Relaxed structures from a DFT study of the reaction O-H* + Hf(MeCp)2Me(OMe) → O-Hf(MeCp)2(OMe)* + CH4 (first ligand exchange) on hydroxylated monoclinic HfO2(-111), with 2.3 terminal OH and 2.3 bridging OH per nm²

They can include metastable forms and reference structures, such as a clean host or a free molecule. Learned potentials proposed many of the starting structures, and made any amorphous part.

A slab (C13H28Hf37O79), relaxed in r2SCAN+rVV10 with the first 45 atoms held:
157
Lattice="11.8704 0 0 -4.9449 11.0328 0 0 0 30" pbc="T T F"
H 5.751 0.775 6.004
H 0.148 4.439 6
H 6.411 8.122 6.001
O 6.536 0.742 6.556
O 0.933 4.409 6.553
O 7.196 8.091 6.554
H 7.313 2.317 6.789
H 1.708 5.995 6.787
H -3.897 9.674 6.787
O 7.827 3.063 7.194
O 2.221 6.74 7.193
O -3.384 10.418 7.194
O 10.59 0.437 7.717
O 4.985 4.115 7.717
O -0.62 7.793 7.717
O 4.18 0.523 7.891
O -1.425 4.201 7.891
O 4.84 7.878 7.891
O 1.743 1.992 8.309
Hf 9.5 2.307 8.263
O 8.008 5.67 8.308
Hf 3.895 5.984 8.263
O 2.403 9.348 8.307
Hf -1.71 9.662 8.263
Hf 6.26 0.164 8.485
O 8.253 0.694 8.528
Hf 3.756 2.563 8.468
Hf 0.655 3.841 8.484
O 2.648 4.372 8.528
Hf -1.849 6.241 8.467
Hf 6.92 7.519 8.484
O -2.957 8.05 8.527
Hf 4.416 9.918 8.467
Hf 0.508 0.409 8.787
Hf 6.774 4.087 8.787
Hf 1.168 7.764 8.787
O 5.817 2.115 9.188
O 0.213 5.793 9.187
O 6.478 9.47 9.187
O -0.555 2.245 9.378
O 5.71 5.923 9.378
O 0.105 9.6 9.378
O 8.502 3.201 9.729
O 2.897 6.879 9.728
O -2.708 10.556 9.728
O 3.701 2.765 10.435
O -1.905 6.441 10.432
O 4.356 10.123 10.433
O 6.615 0.149 10.79
O 1.007 3.826 10.793
O 7.273 7.502 10.783
O 0.204 0.305 10.944
O 6.472 3.976 10.939
O 0.865 7.652 10.937
Hf 5.494 1.978 11.294
Hf -0.112 5.65 11.293
Hf 6.153 9.332 11.288
Hf 5.997 5.953 11.54
Hf 0.391 9.63 11.545
O 4.23 0.412 11.621
Hf -0.272 2.285 11.596
O -1.382 4.09 11.614
O 4.883 7.766 11.612
O 9.625 1.68 11.694
O 4.019 5.355 11.676
Hf 2.905 7.164 11.749
O -1.583 9.038 11.673
Hf -2.702 10.856 11.747
Hf 8.522 3.495 11.755
Hf 8.359 0.116 11.987
Hf 2.751 3.794 11.986
Hf -2.847 7.479 11.974
O 8.04 5.471 12.349
O 1.777 1.797 12.353
O 2.429 9.139 12.352
O 7.243 1.957 12.51
O 1.624 5.625 12.514
O -3.975 9.314 12.493
O 4.552 2.997 12.843
O -1.047 6.679 12.843
O 5.202 10.348 12.833
O -0.267 2.564 13.623
O 5.986 6.214 13.566
O 0.377 9.873 13.582
O 3.193 7.189 13.92
O -2.401 10.874 13.915
O 8.823 3.549 13.965
O 2.439 3.665 14.086
O -3.178 7.361 14.057
O 3.055 10.988 14.085
Hf 1.455 1.686 14.501
Hf 7.744 5.371 14.491
Hf 2.135 9.022 14.497
O 6.264 8.73 14.735
O 5.611 1.384 14.76
Hf 7.614 1.928 14.785
Hf 4.502 3.204 14.8
O -0.018 5.071 14.837
Hf 1.977 5.593 14.819
Hf -1.107 6.908 14.8
Hf -3.62 9.283 14.799
Hf 5.158 10.55 14.786
O 0.249 0.08 15.011
O 6.508 3.779 14.978
Hf 5.005 7.136 15.026
O 0.91 7.451 15.024
Hf -0.606 10.828 15.026
Hf -1.297 3.476 15.207
O 9.702 1.503 15.258
O 4.074 5.24 15.416
O -1.546 8.935 15.429
O 3.276 1.658 15.57
O -2.362 5.433 15.557
O 3.92 8.998 15.57
O 0.509 2.685 16.107
O 6.682 6.393 16.096
O 1.089 10.073 16.121
H 1.035 3.43 16.494
H 7.199 7.154 16.479
H 1.61 10.805 16.502
O 7.964 8.678 16.732
O 7.497 1.558 16.756
O 1.772 5.011 16.768
H 2.616 4.968 17.228
H -3.097 8.627 17.248
O 9.884 3.362 17.352
H 6.295 4.397 17.356
H 11.083 0.655 17.474
H 3.868 10.191 17.535
H -0.793 5.03 17.712
H 8.772 5.878 17.895
C -1.058 4.077 18.177
C 10.389 0.542 18.297
Hf 8.447 2.159 18.32
H -0.147 3.492 18.303
C 6.611 3.982 18.301
C 4.263 10.811 18.328
H 5.331 2.177 18.548
C 6.1 2.829 18.937
C 8.306 5.841 18.882
H 7.569 6.648 18.919
C 7.625 4.534 19.119
H -1.489 4.282 19.16
C 10.506 1.203 19.549
H 9.061 6.044 19.641
C 3.634 11.027 19.582
H -0.552 1.847 19.851
H 2.716 10.563 19.915
C 6.819 2.633 20.134
C 7.776 3.682 20.24
C 9.413 0.843 20.361
H 6.647 1.847 20.851
H 8.459 3.84 21.063
C 9.267 1.171 21.809
H 8.227 1.289 22.115
H 9.806 2.083 22.068
H 9.688 0.362 22.412

A slab (C13H28Hf37O79), relaxed in r2SCAN+rVV10 with the first 45 atoms held:
157
Lattice="11.8704 0 0 -4.9449 11.0328 0 0 0 30" pbc="T T F"
H 5.751 0.775 6.004
H 0.148 4.439 6
H 6.411 8.122 6.001
O 6.536 0.742 6.556
O 0.933 4.409 6.553
O 7.196 8.091 6.554
H 7.313 2.317 6.789
H 1.708 5.995 6.787
H -3.897 9.674 6.787
O 7.827 3.063 7.194
O 2.221 6.74 7.193
O -3.384 10.418 7.194
O 10.59 0.437 7.717
O 4.985 4.115 7.717
O -0.62 7.793 7.717
O 4.18 0.523 7.891
O -1.425 4.201 7.891
O 4.84 7.878 7.891
O 1.743 1.992 8.309
Hf 9.5 2.307 8.263
O 8.008 5.67 8.308
Hf 3.895 5.984 8.263
O 2.403 9.348 8.307
Hf -1.71 9.662 8.263
Hf 6.26 0.164 8.485
O 8.253 0.694 8.528
Hf 3.756 2.563 8.468
Hf 0.655 3.841 8.484
O 2.648 4.372 8.528
Hf -1.849 6.241 8.467
Hf 6.92 7.519 8.484
O -2.957 8.05 8.527
Hf 4.416 9.918 8.467
Hf 0.508 0.409 8.787
Hf 6.774 4.087 8.787
Hf 1.168 7.764 8.787
O 5.817 2.116 9.188
O 0.213 5.793 9.187
O 6.478 9.47 9.187
O -0.556 2.245 9.378
O 5.71 5.923 9.378
O 0.104 9.6 9.378
O 8.502 3.201 9.728
O 2.897 6.879 9.728
O -2.708 10.556 9.728
O 3.7 2.763 10.433
O -1.91 6.448 10.432
O 4.363 10.122 10.436
O 6.614 0.15 10.795
O 1.007 3.824 10.782
O 7.275 7.506 10.791
O 0.206 0.297 10.94
O 6.471 3.974 10.937
O 0.863 7.66 10.944
Hf 5.493 1.973 11.294
Hf -0.114 5.655 11.287
Hf 6.154 9.334 11.298
Hf -0.268 2.275 11.541
Hf 5.996 5.953 11.542
O 4.223 0.413 11.612
O -1.383 4.088 11.608
O 4.888 7.767 11.62
Hf 0.388 9.641 11.593
O 9.625 1.678 11.681
Hf 8.511 3.49 11.748
O 4.021 5.359 11.67
Hf 2.902 7.176 11.746
O -1.586 9.035 11.693
Hf -2.69 10.849 11.757
Hf 8.362 0.114 11.99
Hf 2.757 3.801 11.973
Hf -2.853 7.473 11.988
O 8.034 5.466 12.35
O 2.438 9.152 12.35
O 1.773 1.793 12.35
O 7.231 1.949 12.517
O 1.626 5.634 12.491
O -3.967 9.311 12.516
O 4.558 3.003 12.841
O -1.068 6.666 12.835
O 5.213 10.345 12.854
O -0.275 2.547 13.568
O 5.983 6.198 13.579
O 0.39 9.918 13.619
O 8.798 3.522 13.915
O 3.201 7.187 13.907
O -2.386 10.903 13.962
O 2.427 3.685 14.056
O -3.211 7.315 14.09
O 3.1 11.019 14.089
Hf 1.476 1.691 14.493
Hf 7.74 5.348 14.495
Hf 2.115 9.038 14.492
O -0.003 5.057 14.742
O 5.589 1.398 14.829
Hf 7.584 1.922 14.805
Hf 4.497 3.23 14.797
Hf 1.984 5.605 14.795
Hf -1.114 6.874 14.788
O 6.277 8.737 14.779
Hf -3.593 9.288 14.799
Hf 5.162 10.558 14.818
O 0.248 0.102 14.972
Hf -1.262 3.464 15.026
O 6.514 3.776 15.02
Hf 4.994 7.146 15.021
O 0.907 7.437 15.002
Hf -0.633 10.834 15.202
O -1.514 8.865 15.261
O 9.67 1.578 15.4
O 4.06 5.258 15.429
O 3.241 1.753 15.547
O -2.349 5.323 15.572
O 3.926 8.998 15.553
O 0.411 2.712 16.11
O 6.689 6.391 16.123
O 1.18 10.046 16.097
H 0.928 3.478 16.484
H 7.21 7.121 16.505
H 1.708 10.791 16.479
O 1.704 5.006 16.732
O 7.374 1.336 16.762
O -3.703 8.913 16.79
H 5.988 9.667 17.102
H 8.209 1.298 17.235
H 2.52 4.953 17.237
H -0.245 7.565 17.161
H 10.599 0.403 17.259
O -1.304 10.712 17.336
H 5.201 1.06 17.508
H -2.634 6.343 17.708
C 5.787 10.492 17.798
C 4.29 0.754 18.033
H 1.092 1.367 18.022
H 3.62 1.613 18.109
C -0.841 7.615 18.063
Hf -2.65 9.422 18.324
H 4.859 10.256 18.323
C -2.064 6.98 18.368
H 1.17 9.558 18.406
C 1.008 0.567 18.746
C 6.93 10.613 18.743
H 4.594 0.43 19.03
C -0.409 8.349 19.199
C 0.904 9.044 19.33
H 1.689 8.309 19.53
C -2.424 7.355 19.683
C 7.189 9.731 19.821
C 1.845 0.34 19.877
H 6.593 8.868 20.082
H 2.671 0.957 20.192
H 8.566 7.03 20.216
C -1.39 8.187 20.194
H 0.905 9.757 20.157
C -3.577 10.235 20.549
H -1.337 8.608 21.186
H -3.179 9.819 21.459

A slab (C13H28Hf37O79), relaxed in r2SCAN+rVV10 with the first 45 atoms held:
157
Lattice="11.8704 0 0 -4.9449 11.0328 0 0 0 30" pbc="T T F"
H 5.751 0.775 6.004
H 0.148 4.439 6
H 6.411 8.122 6.001
O 6.536 0.742 6.556
O 0.933 4.409 6.553
O 7.196 8.091 6.554
H 7.313 2.317 6.789
H 1.708 5.995 6.787
H -3.897 9.674 6.787
O 7.827 3.063 7.194
O 2.221 6.74 7.193
O -3.384 10.418 7.194
O 10.59 0.437 7.717
O 4.985 4.115 7.717
O -0.62 7.793 7.717
O 4.18 0.523 7.891
O -1.425 4.201 7.891
O 4.84 7.878 7.891
O 1.743 1.992 8.309
Hf 9.5 2.307 8.263
O 8.008 5.67 8.308
Hf 3.895 5.984 8.263
O 2.403 9.348 8.307
Hf -1.71 9.662 8.263
Hf 6.26 0.164 8.485
O 8.253 0.694 8.528
Hf 3.756 2.563 8.468
Hf 0.655 3.841 8.484
O 2.648 4.372 8.528
Hf -1.849 6.241 8.467
Hf 6.92 7.519 8.484
O -2.957 8.05 8.527
Hf 4.416 9.918 8.467
Hf 0.508 0.409 8.787
Hf 6.774 4.087 8.787
Hf 1.168 7.764 8.787
O 5.817 2.115 9.188
O 0.213 5.793 9.187
O 6.478 9.47 9.187
O -0.555 2.245 9.378
O 5.71 5.923 9.378
O 0.105 9.6 9.378
O 8.502 3.201 9.729
O 2.897 6.879 9.728
O -2.708 10.556 9.728
O 3.702 2.76 10.43
O -1.906 6.454 10.434
O 4.363 10.137 10.45
O 6.626 0.146 10.8
O 1.005 3.826 10.778
O 7.27 7.513 10.796
O 0.203 0.295 10.943
O 6.473 3.973 10.941
O 0.869 7.659 10.939
Hf 5.502 1.968 11.295
Hf -0.121 5.656 11.294
Hf 6.134 9.349 11.336
Hf -0.269 2.274 11.537
Hf 5.999 5.959 11.535
Hf 0.399 9.639 11.541
O 4.225 0.412 11.615
O -1.382 4.091 11.612
O 4.878 7.768 11.615
O 9.63 1.677 11.679
Hf 8.513 3.486 11.745
O 4.018 5.359 11.664
Hf 2.905 7.171 11.747
O -1.583 9.037 11.672
Hf -2.699 10.841 11.747
Hf 8.39 0.106 12.041
Hf 2.757 3.798 11.966
Hf -2.854 7.483 11.99
O 1.77 1.793 12.337
O 8.047 5.474 12.34
O 2.435 9.15 12.37
O 7.245 1.943 12.516
O 1.623 5.625 12.496
O -3.971 9.307 12.522
O 4.546 3.003 12.83
O -1.061 6.686 12.852
O 5.205 10.342 12.926
O -0.286 2.531 13.567
O 5.99 6.219 13.557
O 0.38 9.895 13.572
O 8.811 3.524 13.909
O 3.188 7.173 13.9
O -2.406 10.882 13.915
O 2.423 3.658 14.063
O -3.187 7.34 14.101
O 3.09 11.018 14.162
Hf 1.472 1.684 14.467
Hf 7.748 5.356 14.47
Hf 2.122 9.026 14.499
O 5.596 1.388 14.719
O -0.009 5.076 14.742
Hf 7.59 1.949 14.807
Hf 4.496 3.208 14.787
Hf 1.981 5.598 14.785
Hf -1.114 6.893 14.815
O 6.259 8.728 14.786
Hf -3.613 9.286 14.839
O 6.498 3.794 14.943
O 0.26 0.1 14.998
Hf -1.26 3.47 15.025
Hf 4.992 7.136 15.017
O 0.903 7.448 15.014
Hf 5.164 10.548 14.991
Hf -0.605 10.832 15.019
O 4.06 5.228 15.389
O -1.538 8.924 15.381
O 9.646 1.609 15.466
O 3.878 8.947 15.541
O 3.261 1.667 15.553
O -2.343 5.333 15.572
O 0.446 2.736 16.059
O 6.716 6.371 16.058
O 1.063 10.075 16.12
H 7.222 7.123 16.429
H 0.963 3.492 16.452
H 1.549 10.826 16.522
O 1.716 5.01 16.73
O 7.178 1.595 16.769
O -3.869 8.843 16.812
H 1.583 1.043 17.141
H 2.532 4.941 17.231
O 5.562 10.203 17.348
H 8.616 0.012 17.364
H 7.875 1.772 17.406
H 4.221 7.697 17.398
H 4.774 6.015 17.679
H 10.698 1.772 17.902
C 4.324 10.454 18.006
C 1.489 0.639 18.129
C 4.52 6.959 18.159
H 3.797 9.525 18.237
H 7.382 6.257 18.279
H -1.677 10.336 18.318
Hf 7.206 9.499 18.434
C -0.64 1.964 18.836
H -0.228 2.974 18.771
H 3.621 6.803 18.761
C -2.555 10.786 18.764
H 4.475 11.014 18.935
C 0.461 0.977 19.045
C 6.985 6.98 18.973
C 5.654 7.444 19.002
H 10.524 1.941 19.668
C 7.706 7.608 20.018
C 5.556 8.366 20.084
C -3.031 10.549 20.069
C 0.722 0.268 20.237
H -3.125 7.44 20.256
H 4.656 8.876 20.395
C 6.803 8.429 20.73
H -2.571 9.911 20.806
H 0.114 0.312 21.129
H 7.035 9.021 21.599
